Relaxed structures from a DFT study of Al substituting for Ru at the Σ9 (221)[1-10] symmetric tilt grain boundary in CsCl-type RuAl

They can include metastable forms and reference structures, such as a clean host or a free molecule. Learned potentials proposed many of the starting structures, and made any amorphous part.

A periodic cell (73 Al and 71 Ru atoms), relaxed in r2SCAN with the first 21 atoms held:
144
Lattice="6.328 6.328 0 -6.328 6.328 0 0 0 24.4298" pbc="T T T"
Al 0 2.816 0
Ru -2.109 4.213 0
Ru 2.109 4.213 0
Al -4.219 5.723 0
Al 0 5.723 0
Al 4.219 5.723 0
Al -2.109 9.144 0
Al 2.109 9.144 0
Ru 0 10.541 0
Ru -4.219 7.875 1.265
Ru 0 7.875 1.265
Ru 4.219 7.875 1.265
Al -2.109 6.27 1.67
Al 2.109 6.27 1.67
Al 0 12.598 1.67
Al -2.109 6.27 22.76
Al 2.109 6.27 22.76
Al 0 12.598 22.76
Ru -4.219 7.875 23.165
Ru 0 7.875 23.165
Ru 4.219 7.875 23.165
Ru -4.218 4.903 2.182
Ru 0 4.904 2.184
Ru 4.219 4.904 2.184
Al -2.106 3.622 2.644
Al 2.11 3.621 2.646
Al -0.001 9.95 2.644
Ru 0.005 2.115 2.936
Ru -2.112 8.443 2.936
Ru 2.111 8.444 2.931
Al -4.218 7.004 3.675
Al -0.001 7.007 3.677
Al 4.22 7.007 3.677
Ru -2.108 5.632 4.16
Ru 2.109 5.632 4.153
Ru -0.001 11.96 4.159
Al 0.002 4.186 4.636
Al -2.111 10.514 4.636
Al 2.109 10.516 4.626
Ru -2.105 2.814 5.079
Ru 2.109 2.808 5.083
Ru -0.004 9.142 5.079
Al 2.109 7.767 5.532
Al -0.001 1.438 5.554
Al -2.109 7.766 5.554
Ru -4.219 6.321 6.094
Ru -0.003 6.314 6.098
Ru 4.221 6.315 6.098
Al 2.11 4.855 6.638
Al -2.113 4.88 6.66
Al 0.003 11.208 6.659
Ru -0.005 3.505 7.112
Ru -2.103 9.833 7.112
Ru 2.109 9.831 7.088
Al -2.11 2.113 7.54
Al 0.001 8.442 7.54
Al 2.11 2.132 7.558
Ru 2.109 6.971 8.011
Ru 0.015 0.688 8.051
Ru -2.124 7.017 8.051
Al -4.219 5.619 8.517
Al -0.01 5.634 8.537
Al 4.227 5.633 8.536
Ru 2.109 4.209 9.245
Ru -2.17 4.203 9.288
Ru 0.059 10.532 9.287
Al 2.109 8.963 9.432
Al -0.008 2.722 9.561
Al -2.103 9.049 9.561
Ru -4.219 7.73 10.021
Ru 0.023 7.756 10
Ru 4.195 7.755 10
Al -0.049 0.091 10.51
Al 2.109 6.349 10.526
Al -2.059 6.417 10.511
Al -4.22 4.584 11.034
Ru -0.041 4.785 10.963
Ru 4.265 4.784 10.962
Al 2.109 3.514 12.049
Ru 2.109 8.481 12.148
Ru -0.003 2.113 12.209
Al -4.219 6.969 12.229
Al 0 6.952 12.2
Al 4.217 6.951 12.2
Ru -2.109 8.44 12.209
Al -2.077 3.507 12.642
Al -0.033 9.833 12.642
Ru -4.219 4.847 13.459
Ru 0.074 4.806 13.482
Ru 4.144 4.807 13.482
Al -0.011 0.037 13.893
Al -2.099 6.366 13.892
Al 2.109 6.441 13.879
Ru -4.219 7.772 14.421
Ru 0.004 7.759 14.399
Ru 4.214 7.76 14.399
Al -0.02 2.725 14.87
Al -2.09 9.052 14.869
Al 2.109 9.088 14.864
Ru 2.11 4.225 15.148
Ru -2.095 4.23 15.256
Ru -0.015 10.558 15.257
Al -4.219 5.651 15.89
Al -0.002 5.655 15.908
Al 4.221 5.656 15.908
Ru 0 0.708 16.389
Ru -2.109 7.036 16.389
Ru 2.11 7.038 16.374
Al -2.111 2.144 16.867
Al 2.109 2.148 16.869
Al 0.002 8.472 16.867
Ru 0.005 3.522 17.323
Ru -2.115 9.849 17.323
Ru 2.109 9.847 17.324
Al -2.11 4.898 17.796
Al 2.109 4.895 17.773
Al 0.001 11.226 17.796
Ru -4.219 6.341 18.325
Ru 0.003 6.338 18.332
Ru 4.215 6.338 18.332
Al 0 1.452 18.884
Al -2.109 7.781 18.884
Al 2.11 7.781 18.877
Ru -2.108 2.821 19.348
Ru 2.109 2.825 19.346
Ru -0.001 9.149 19.348
Al 0 4.198 19.792
Al -2.11 10.526 19.792
Al 2.109 10.528 19.79
Ru -2.11 5.642 20.275
Ru 2.109 5.641 20.27
Ru -0.001 11.97 20.275
Al -4.219 7.016 20.751
Al 0 7.015 20.754
Al 4.218 7.014 20.754
Ru -0.001 2.121 21.496
Ru -2.109 8.449 21.496
Ru 2.109 8.448 21.492
Al -2.11 3.625 21.784
Al 2.109 3.625 21.784
Al 0.001 9.952 21.784
Ru -4.219 4.908 22.243
Ru 0 4.906 22.244
Ru 4.218 4.906 22.244

A periodic cell (73 Al and 71 Ru atoms), relaxed in r2SCAN with the first 21 atoms held:
144
Lattice="6.328 6.328 0 -6.328 6.328 0 0 0 24.4298" pbc="T T T"
Al 0 2.816 0
Ru -2.109 4.213 0
Ru 2.109 4.213 0
Al -4.219 5.723 0
Al 0 5.723 0
Al 4.219 5.723 0
Al -2.109 9.144 0
Al 2.109 9.144 0
Ru 0 10.541 0
Ru -4.219 7.875 1.265
Ru 0 7.875 1.265
Ru 4.219 7.875 1.265
Al -2.109 6.27 1.67
Al 2.109 6.27 1.67
Al 0 12.598 1.67
Al -2.109 6.27 22.76
Al 2.109 6.27 22.76
Al 0 12.598 22.76
Ru -4.219 7.875 23.165
Ru 0 7.875 23.165
Ru 4.219 7.875 23.165
Ru -4.214 4.905 2.188
Ru 0 4.908 2.186
Ru 4.215 4.904 2.188
Al 0.001 9.951 2.64
Al -2.104 3.621 2.656
Al 2.106 3.621 2.656
Ru 0.001 2.117 2.949
Ru -2.112 8.451 2.942
Ru 2.115 8.451 2.942
Al -4.211 7.018 3.687
Al 0.001 7.014 3.673
Al 4.212 7.018 3.687
Ru 0 11.982 4.119
Ru -2.107 5.638 4.162
Ru 2.108 5.638 4.162
Al 0 4.168 4.636
Al -2.107 10.535 4.657
Al 2.107 10.535 4.657
Ru -2.121 2.824 5.102
Ru 2.121 2.824 5.102
Ru 0 9.15 5.077
Al 0.001 1.441 5.573
Al -2.104 7.776 5.564
Al 2.104 7.776 5.564
Ru -4.214 6.342 6.109
Ru 0 6.286 6.078
Ru 4.215 6.342 6.109
Al 0 11.267 6.508
Al -2.118 4.893 6.664
Al 2.119 4.892 6.664
Ru 0.001 3.512 7.124
Ru -2.05 9.866 7.182
Ru 2.051 9.867 7.182
Al 0 8.353 7.473
Al -2.109 2.139 7.582
Al 2.11 2.138 7.582
Ru 0 0.628 8.088
Ru -2.088 7.053 8.064
Ru 2.089 7.053 8.063
Al -4.116 5.7 8.534
Al 0 5.682 8.546
Al 4.117 5.7 8.533
Ru -2.099 4.226 9.235
Ru 2.099 4.226 9.237
Al 0 10.477 9.194
Al 0 2.725 9.556
Al -2.236 9 9.619
Al 2.236 9.001 9.619
Ru 0 7.921 10.026
Ru -4.256 7.725 10.052
Ru 4.256 7.724 10.052
Al -2.124 6.36 10.545
Al 2.124 6.362 10.544
Al 0 0.111 10.623
Ru -4.423 4.751 10.914
Ru 4.424 4.751 10.913
Ru 0.003 4.799 10.957
Al -2.149 3.525 11.961
Al 2.149 3.523 11.97
Ru -0.001 2.165 12.241
Al -4.223 6.914 12.238
Al -0.001 6.932 12.19
Al 4.221 6.914 12.238
Ru -2.119 8.42 12.229
Ru 2.118 8.421 12.229
Al -0.001 9.8 12.538
Ru -4.18 4.776 13.489
Ru -0.002 4.76 13.497
Ru 4.179 4.776 13.489
Al 0 0.035 13.9
Al -2.099 6.384 13.89
Al 2.098 6.383 13.89
Ru -4.217 7.738 14.426
Ru 0 7.737 14.4
Ru 4.216 7.738 14.426
Al 0 2.681 14.886
Al -2.098 9.033 14.872
Al 2.098 9.034 14.873
Ru -2.097 4.198 15.147
Ru 2.097 4.197 15.147
Ru 0 10.547 15.21
Al -4.217 5.636 15.9
Al 0 5.637 15.904
Al 4.217 5.636 15.9
Ru 0 0.681 16.4
Ru -2.107 7.013 16.385
Ru 2.108 7.013 16.385
Al -2.11 2.13 16.872
Al 2.109 2.13 16.871
Al 0 8.459 16.862
Ru -0.001 3.507 17.316
Ru -2.111 9.832 17.312
Ru 2.11 9.832 17.313
Al -2.11 4.874 17.77
Al 2.11 4.874 17.77
Al 0 11.202 17.79
Ru -4.216 6.323 18.327
Ru 0 6.324 18.327
Ru 4.216 6.322 18.328
Al 0 1.444 18.888
Al -2.109 7.772 18.882
Al 2.11 7.772 18.881
Ru -2.109 2.815 19.344
Ru 2.109 2.815 19.343
Ru 0.001 9.138 19.342
Al 0 4.19 19.791
Al -2.109 10.516 19.789
Al 2.109 10.516 19.789
Ru -2.11 5.633 20.268
Ru 2.109 5.633 20.268
Ru 0 11.962 20.272
Al -4.218 7.009 20.752
Al 0 7.007 20.752
Al 4.218 7.009 20.752
Ru 0 2.117 21.498
Ru -2.109 8.444 21.494
Ru 2.109 8.444 21.494
Al -2.11 3.623 21.782
Al 2.11 3.622 21.782
Al 0 9.949 21.78
Ru -4.219 4.904 22.243
Ru 0 4.905 22.243
Ru 4.218 4.905 22.243

A periodic cell (73 Al and 71 Ru atoms), relaxed in r2SCAN with the first 21 atoms held:
144
Lattice="6.328 6.328 0 -6.328 6.328 0 0 0 24.4298" pbc="T T T"
Al 0 2.816 0
Ru -2.109 4.213 0
Ru 2.109 4.213 0
Al -4.219 5.723 0
Al 0 5.723 0
Al 4.219 5.723 0
Al -2.109 9.144 0
Al 2.109 9.144 0
Ru 0 10.541 0
Ru -4.219 7.875 1.265
Ru 0 7.875 1.265
Ru 4.219 7.875 1.265
Al -2.109 6.27 1.67
Al 2.109 6.27 1.67
Al 0 12.598 1.67
Al -2.109 6.27 22.76
Al 2.109 6.27 22.76
Al 0 12.598 22.76
Ru -4.219 7.875 23.165
Ru 0 7.875 23.165
Ru 4.219 7.875 23.165
Ru -4.217 4.907 2.178
Ru 0 4.901 2.182
Ru 4.218 4.907 2.178
Al -2.11 3.625 2.638
Al 2.112 3.625 2.637
Al 0.001 9.956 2.627
Ru 0.001 2.125 2.918
Ru -2.107 8.448 2.92
Ru 2.111 8.447 2.921
Al -4.216 7.008 3.679
Al 0 6.996 3.674
Al 4.217 7.008 3.679
Ru -2.109 5.634 4.146
Ru 2.109 5.633 4.146
Ru 0 11.976 4.119
Al 0 4.202 4.639
Al -2.11 10.532 4.618
Al 2.111 10.531 4.618
Ru -0.001 9.136 5.045
Ru -2.101 2.818 5.068
Ru 2.101 2.819 5.068
Al 0 1.438 5.537
Al -2.108 7.775 5.518
Al 2.108 7.775 5.517
Ru -4.209 6.335 6.102
Ru 0.001 6.34 6.111
Ru 4.21 6.336 6.103
Al 0.001 11.237 6.504
Al -2.1 4.877 6.633
Al 2.101 4.876 6.633
Ru 0.001 3.513 7.107
Ru -2.112 9.832 7.063
Ru 2.113 9.831 7.063
Al 0 8.446 7.537
Al -2.094 2.144 7.555
Al 2.094 2.143 7.555
Ru 0 0.676 8.025
Ru -2.118 7.022 8.028
Ru 2.118 7.022 8.027
Al -0.001 5.663 8.519
Al -4.179 5.627 8.555
Al 4.179 5.627 8.557
Ru -0.001 10.582 8.926
Ru -2.05 4.239 9.249
Ru 2.049 4.24 9.248
Al 0 2.659 9.533
Al -2.201 9.091 9.459
Al 2.2 9.091 9.459
Ru -4.205 7.742 10.027
Ru 4.205 7.743 10.027
Al -6.328 6.327 10.5
Al -2.132 6.376 10.544
Al 2.132 6.376 10.543
Al 0 9.185 10.808
Ru 0.002 4.742 10.931
Ru -4.309 4.742 10.981
Ru 4.311 4.742 10.983
Al -2.143 3.502 12.114
Al 2.142 3.502 12.117
Al 0 6.885 12.118
Ru 0 2.115 12.217
Al -4.237 6.926 12.219
Al 4.235 6.926 12.219
Ru -2.021 8.459 12.196
Ru 2.02 8.459 12.196
Al 0 9.906 13.142
Ru -4.123 4.817 13.522
Ru -0.001 4.755 13.489
Ru 4.123 4.817 13.522
Al 0 0.02 13.942
Al -2.086 6.397 13.892
Al 2.085 6.396 13.893
Ru 0 7.701 14.404
Ru -4.205 7.755 14.415
Ru 4.204 7.754 14.415
Al -0.001 2.687 14.875
Al -2.077 9.059 14.905
Al 2.077 9.059 14.906
Ru -2.093 4.201 15.18
Ru 2.092 4.2 15.179
Ru 0 10.585 15.428
Al 0 5.627 15.919
Al -4.206 5.661 15.931
Al 4.205 5.66 15.932
Ru 0 0.703 16.415
Ru -2.105 7.021 16.397
Ru 2.105 7.022 16.397
Al -2.116 2.138 16.88
Al 2.116 2.137 16.88
Al 0 8.443 16.889
Ru 0 3.509 17.333
Ru -2.111 9.84 17.347
Ru 2.11 9.841 17.347
Al -2.109 4.881 17.788
Al 2.109 4.881 17.787
Al 0 11.238 17.88
Ru 0 6.323 18.344
Ru -4.21 6.336 18.35
Ru 4.21 6.336 18.35
Al 0 1.444 18.903
Al -2.109 7.776 18.894
Al 2.109 7.775 18.894
Ru -2.106 2.819 19.359
Ru 2.106 2.819 19.36
Ru 0 9.137 19.368
Al -0.001 4.192 19.801
Al -2.109 10.522 19.806
Al 2.109 10.521 19.806
Ru -2.109 5.636 20.278
Ru 2.108 5.635 20.278
Ru 0 11.97 20.304
Al -4.216 7.012 20.763
Al 0 7.006 20.762
Al 4.215 7.012 20.763
Ru 0 2.122 21.509
Ru -2.109 8.447 21.503
Ru 2.109 8.446 21.502
Al -2.111 3.625 21.79
Al 2.11 3.625 21.791
Al 0 9.951 21.794
Ru -0.001 4.905 22.248
Ru -4.217 4.904 22.251
Ru 4.217 4.904 22.251

A periodic cell (73 Al and 71 Ru atoms), relaxed in r2SCAN with the first 21 atoms held:
144
Lattice="6.328 6.328 0 -6.328 6.328 0 0 0 24.4298" pbc="T T T"
Al 0 2.816 0
Ru -2.109 4.213 0
Ru 2.109 4.213 0
Al -4.219 5.723 0
Al 0 5.723 0
Al 4.219 5.723 0
Al -2.109 9.144 0
Al 2.109 9.144 0
Ru 0 10.541 0
Ru -4.219 7.875 1.265
Ru 0 7.875 1.265
Ru 4.219 7.875 1.265
Al -2.109 6.27 1.67
Al 2.109 6.27 1.67
Al 0 12.598 1.67
Al -2.109 6.27 22.76
Al 2.109 6.27 22.76
Al 0 12.598 22.76
Ru -4.219 7.875 23.165
Ru 0 7.875 23.165
Ru 4.219 7.875 23.165
Ru -4.218 4.906 2.179
Ru 0 4.904 2.184
Ru 4.219 4.904 2.184
Al -2.108 3.624 2.643
Al 2.111 3.623 2.641
Al 0.001 9.952 2.643
Ru 0.003 2.118 2.932
Ru -2.108 8.446 2.932
Ru 2.112 8.446 2.928
Al -4.218 7.005 3.679
Al 0 7.01 3.675
Al 4.221 7.01 3.675
Ru 2.11 5.634 4.15
Ru -2.106 5.637 4.154
Ru -0.002 11.965 4.154
Al 0.001 4.192 4.639
Al -2.11 10.52 4.639
Al 2.11 10.529 4.612
Ru -2.108 2.818 5.078
Ru 2.109 2.814 5.074
Ru -0.002 9.146 5.078
Al 0.002 1.443 5.549
Al -2.111 7.772 5.548
Al 2.109 7.774 5.522
Ru -4.218 6.325 6.104
Ru 0 6.33 6.097
Ru 4.219 6.33 6.097
Al -2.099 4.891 6.647
Al 2.109 4.871 6.629
Al -0.009 11.219 6.646
Ru -0.001 3.506 7.109
Ru -2.108 9.834 7.108
Ru 2.11 9.854 7.054
Al 2.11 2.112 7.55
Al -2.11 2.136 7.558
Al 0.001 8.465 7.558
Ru 2.11 7.019 8.007
Ru -0.011 0.695 8.053
Ru -2.098 7.023 8.052
Al -4.219 5.635 8.531
Al 0.006 5.653 8.527
Al 4.212 5.652 8.527
Ru -2.099 4.204 9.236
Ru 2.108 4.157 9.18
Ru -0.013 10.532 9.234
Al 2.108 9.086 9.393
Al -0.013 2.697 9.573
Al -2.098 9.025 9.572
Ru -4.219 7.737 10.028
Ru 0.071 7.788 10.076
Ru 4.145 7.788 10.076
Al 2.109 6.299 10.415
Al -0.006 0.039 10.517
Al -2.104 6.368 10.516
Ru 0.05 4.785 10.929
Ru 4.17 4.785 10.929
Ru -4.217 4.71 10.957
Ru -0.011 2.102 12.215
Al 2.109 3.473 12.196
Al -1.971 3.703 12.244
Al -4.219 6.894 12.215
Al -0.101 6.861 12.214
Al 4.319 6.861 12.214
Ru -2.1 8.43 12.215
Al 2.109 8.577 12.21
Al -0.139 10.031 12.238
Ru -4.22 4.715 13.471
Ru 0.062 4.788 13.502
Ru 4.157 4.788 13.502
Al -0.008 0.043 13.915
Al -2.102 6.369 13.915
Al 2.11 6.311 14.016
Ru -4.219 7.741 14.402
Ru 0.073 7.794 14.35
Ru 4.146 7.793 14.35
Al -0.015 2.7 14.858
Al -2.095 9.028 14.858
Al 2.11 9.093 15.036
Ru -2.096 4.21 15.199
Ru 2.11 4.161 15.246
Ru -0.014 10.538 15.198
Al -4.219 5.639 15.898
Al 0.006 5.657 15.904
Al 4.212 5.657 15.904
Ru -0.011 0.7 16.378
Ru -2.097 7.029 16.378
Ru 2.109 7.025 16.423
Al -2.11 2.141 16.87
Al 2.109 2.117 16.88
Al 0 8.469 16.871
Ru -0.002 3.51 17.323
Ru -2.109 9.838 17.323
Ru 2.109 9.858 17.376
Al -2.1 4.895 17.784
Al 2.109 4.874 17.8
Al -0.01 11.223 17.783
Ru -4.219 6.328 18.326
Ru 0.001 6.334 18.333
Ru 4.218 6.333 18.334
Al 0.001 1.446 18.882
Al -2.111 7.774 18.882
Al 2.109 7.777 18.908
Ru -2.108 2.82 19.351
Ru 2.109 2.815 19.355
Ru -0.002 9.148 19.352
Al 0.001 4.194 19.791
Al -2.111 10.522 19.791
Al 2.109 10.53 19.817
Ru -2.108 5.639 20.276
Ru 2.108 5.635 20.279
Ru -0.003 11.967 20.276
Al -4.219 7.007 20.751
Al -0.001 7.012 20.755
Al 4.219 7.012 20.755
Ru 0 2.119 21.5
Ru -2.11 8.447 21.499
Ru 2.109 8.447 21.504
Al -2.109 3.625 21.786
Al 2.109 3.624 21.788
Al -0.001 9.953 21.787
Ru 0 4.905 22.246
Ru 4.218 4.905 22.246
Ru -4.218 4.907 22.251

A periodic cell (72 Al and 72 Ru atoms), relaxed in r2SCAN with the first 21 atoms held:
144
Lattice="6.328 6.328 0 -6.328 6.328 0 0 0 24.4298" pbc="T T T"
Al 0 2.816 0
Ru -2.109 4.213 0
Ru 2.109 4.213 0
Al -4.219 5.723 0
Al 0 5.723 0
Al 4.219 5.723 0
Al -2.109 9.144 0
Al 2.109 9.144 0
Ru 0 10.541 0
Ru -4.219 7.875 1.265
Ru 0 7.875 1.265
Ru 4.219 7.875 1.265
Al -2.109 6.27 1.67
Al 2.109 6.27 1.67
Al 0 12.598 1.67
Al -2.109 6.27 22.76
Al 2.109 6.27 22.76
Al 0 12.598 22.76
Ru -4.219 7.875 23.165
Ru 0 7.875 23.165
Ru 4.219 7.875 23.165
Ru -4.218 4.907 2.188
Ru 0.001 4.907 2.189
Ru 4.219 4.907 2.188
Al -2.108 3.623 2.651
Al 2.111 3.623 2.651
Al 0.001 9.951 2.651
Ru 0.002 2.119 2.939
Ru -2.107 8.446 2.939
Ru 2.111 8.447 2.939
Al -4.217 7.012 3.681
Al 0.001 7.013 3.681
Al 4.22 7.013 3.681
Ru -2.109 5.639 4.164
Ru 2.11 5.639 4.164
Ru 0.001 11.967 4.164
Al 0.001 4.194 4.645
Al -2.109 10.522 4.645
Al 2.11 10.523 4.645
Ru -2.109 2.82 5.091
Ru 2.11 2.82 5.091
Ru 0 9.148 5.091
Al 0 1.449 5.554
Al -2.109 7.777 5.554
Al 2.11 7.777 5.554
Ru -4.218 6.33 6.108
Ru 0.001 6.33 6.107
Ru 4.219 6.33 6.107
Al -2.108 4.883 6.661
Al 2.11 4.883 6.661
Al 0.001 11.211 6.661
Ru 0.001 3.513 7.123
Ru -2.108 9.841 7.123
Ru 2.11 9.841 7.123
Al -2.109 2.137 7.569
Al 2.11 2.138 7.57
Al 0.001 8.465 7.569
Ru 0.001 0.694 8.051
Ru -2.109 7.021 8.051
Ru 2.11 7.022 8.051
Al -4.219 5.647 8.534
Al 0 5.648 8.533
Al 4.219 5.648 8.533
Ru -2.109 4.213 9.275
Ru 2.109 4.214 9.274
Ru -0.001 10.541 9.275
Al 0 2.709 9.563
Al -2.11 9.037 9.563
Al 2.109 9.036 9.563
Ru -4.218 7.754 10.027
Ru 0 7.753 10.026
Ru 4.219 7.753 10.026
Al 0.001 0.061 10.546
Al -2.109 6.389 10.546
Al 2.11 6.389 10.546
Ru -4.216 4.785 10.95
Ru 0.002 4.786 10.949
Ru 4.222 4.786 10.949
Ru 0 2.12 12.215
Al -2.109 3.518 12.213
Al 2.11 3.518 12.205
Al -4.219 6.937 12.215
Al -0.001 6.938 12.215
Al 4.218 6.938 12.215
Ru -2.11 8.448 12.215
Ru 2.109 8.448 12.216
Al 0 9.846 12.213
Ru -4.219 4.785 13.482
Ru 0.001 4.785 13.48
Ru 4.217 4.785 13.48
Al 0 0.062 13.884
Al -2.109 6.39 13.884
Al 2.109 6.39 13.883
Ru -4.219 7.754 14.404
Ru 0 7.754 14.404
Ru 4.219 7.754 14.404
Al -0.001 2.709 14.867
Al -2.109 9.037 14.867
Al 2.109 9.036 14.868
Ru -2.11 4.215 15.153
Ru 2.109 4.214 15.152
Ru 0.001 10.543 15.153
Al -4.219 5.649 15.898
Al 0 5.647 15.896
Al 4.219 5.647 15.896
Ru 0 0.695 16.38
Ru -2.109 7.023 16.38
Ru 2.11 7.021 16.379
Al -2.11 2.139 16.86
Al 2.109 2.138 16.86
Al 0 8.467 16.86
Ru 0 3.514 17.307
Ru -2.11 9.842 17.307
Ru 2.109 9.842 17.307
Al -2.109 4.883 17.768
Al 2.109 4.882 17.768
Al 0 11.211 17.768
Ru -4.219 6.33 18.323
Ru 0 6.33 18.322
Ru 4.218 6.33 18.322
Al 0 1.449 18.876
Al -2.109 7.777 18.876
Al 2.109 7.777 18.876
Ru -2.109 2.818 19.338
Ru 2.109 2.818 19.338
Ru 0 9.146 19.338
Al 0 4.193 19.785
Al -2.109 10.521 19.785
Al 2.109 10.521 19.785
Ru -2.11 5.638 20.265
Ru 2.109 5.638 20.265
Ru -0.001 11.966 20.265
Al -4.219 7.013 20.749
Al 0 7.012 20.748
Al 4.218 7.012 20.748
Ru 0 2.118 21.492
Ru -2.109 8.446 21.492
Ru 2.109 8.446 21.492
Al -2.11 3.623 21.778
Al 2.109 3.623 21.778
Al 0 9.951 21.778
Ru -4.219 4.906 22.241
Ru 0 4.906 22.241
Ru 4.218 4.906 22.241

A slab (72 Al and 72 Ru atoms, net moment 8.3 μB), relaxed in r2SCAN with the first 21 atoms held:
144
Lattice="6.328 6.328 0 -6.328 6.328 0 0 0 36.23" pbc="T T F"
Al -2.109 6.254 15.664
Al 2.109 6.254 15.664
Al 0 12.582 15.664
Ru -4.219 7.867 16.067
Ru 0 7.867 16.067
Ru 4.219 7.867 16.067
Ru -2.109 4.2 17.331
Ru 2.109 4.2 17.331
Al -4.219 5.71 17.33
Al 0 5.71 17.33
Al 4.219 5.71 17.33
Ru 0 10.528 17.331
Al 0 2.807 17.37
Al -2.109 9.135 17.37
Al 2.109 9.135 17.37
Ru -4.219 7.859 18.601
Ru 0 7.859 18.601
Ru 4.219 7.859 18.601
Al -2.109 6.256 18.995
Al 2.109 6.256 18.995
Al 0 12.584 18.995
Ru -4.22 4.968 6.489
Ru -0.002 4.965 6.489
Ru 4.22 4.966 6.49
Al -0.001 0.104 6.807
Al -2.109 6.43 6.808
Al 2.109 6.428 6.809
Ru -4.219 7.698 7.258
Ru 0 7.698 7.258
Ru 4.218 7.699 7.259
Al 0 2.719 7.774
Al -2.109 9.047 7.773
Al 2.109 9.048 7.772
Ru -2.109 4.198 8.023
Ru 2.109 4.196 8.025
Ru -0.001 10.527 8.024
Al -4.218 5.649 8.838
Al 0.001 5.649 8.838
Al 4.218 5.65 8.838
Ru 0 0.683 9.279
Ru -2.109 7.011 9.279
Ru 2.109 7.012 9.28
Al -2.109 2.108 9.739
Al -4.218 8.436 9.74
Al 0 8.437 9.739
Ru 0 3.494 10.201
Ru -2.109 9.822 10.201
Ru 2.109 9.822 10.201
Al -2.109 4.873 10.67
Al 2.11 4.873 10.67
Al 0.001 11.201 10.67
Ru -4.217 6.318 11.229
Ru 0.001 6.319 11.229
Ru 4.22 6.318 11.229
Al 0.001 1.435 11.775
Al -2.109 7.763 11.775
Al 2.11 7.763 11.775
Ru -2.109 2.812 12.232
Ru 2.109 2.812 12.232
Ru 0 9.14 12.232
Al 0 4.18 12.684
Al -2.109 10.508 12.684
Al 2.109 10.508 12.684
Ru -2.11 5.631 13.167
Ru 2.109 5.631 13.167
Ru -0.001 11.958 13.167
Al -4.219 7.009 13.649
Al 0 7.009 13.649
Al 4.219 7.009 13.649
Ru 0.001 2.11 14.4
Ru -2.109 8.437 14.4
Ru 2.11 8.437 14.4
Al -2.108 3.612 14.674
Al 2.11 3.613 14.674
Al 0.001 9.94 14.674
Ru -4.218 4.896 15.141
Ru 0 4.897 15.141
Ru 4.22 4.896 15.141
Ru -4.219 4.89 19.518
Ru -0.001 4.89 19.518
Ru 4.218 4.89 19.518
Al -2.11 3.607 19.982
Al 2.108 3.608 19.982
Al -0.001 9.936 19.982
Ru -0.001 2.098 20.278
Ru -2.111 8.425 20.278
Ru 2.108 8.425 20.279
Al -4.22 6.988 21.029
Al -0.002 6.988 21.029
Al 4.217 6.989 21.029
Ru -2.111 5.624 21.489
Ru 2.107 5.624 21.489
Ru -0.002 11.952 21.489
Al -0.001 4.188 21.975
Al -2.111 10.516 21.975
Al 2.107 10.516 21.975
Ru -2.111 2.798 22.42
Ru 2.108 2.797 22.419
Ru -0.001 9.126 22.42
Al -0.002 1.427 22.898
Al -2.111 7.755 22.898
Al 2.108 7.755 22.899
Ru -4.221 6.322 23.477
Ru -0.002 6.322 23.477
Ru 4.216 6.322 23.476
Al -2.111 4.882 23.954
Al 2.108 4.881 23.954
Al -0.002 11.21 23.954
Ru -0.002 3.507 24.443
Ru -2.111 9.834 24.442
Ru 2.107 9.835 24.443
Al -2.111 2.123 24.913
Al 2.108 2.122 24.914
Al -0.002 8.451 24.913
Ru -0.002 0.68 25.41
Ru -2.11 7.008 25.41
Ru 2.107 7.008 25.411
Al -4.22 5.587 25.972
Al -0.002 5.585 25.973
Al 4.217 5.585 25.972
Ru -2.112 4.217 26.447
Ru 2.107 4.216 26.447
Ru -0.002 10.545 26.447
Al -0.003 2.787 26.903
Al -2.112 9.116 26.903
Al 2.107 9.116 26.904
Ru -4.221 7.712 27.359
Ru -0.003 7.711 27.358
Ru 4.216 7.711 27.358
Al -2.112 6.328 27.902
Al 2.106 6.328 27.902
Al 6.325 6.329 27.9
Ru -4.223 4.896 28.493
Ru -0.004 4.893 28.493
Ru 4.218 4.895 28.493
Al -2.114 3.473 28.871
Al 2.107 3.474 28.87
Al -0.001 9.8 28.869
Ru -0.002 2.109 29.371
Ru -2.111 8.439 29.371
Ru 2.106 8.434 29.373
Al -4.22 7.092 29.735
Al -0.005 7.089 29.734
Al 4.216 7.091 29.734
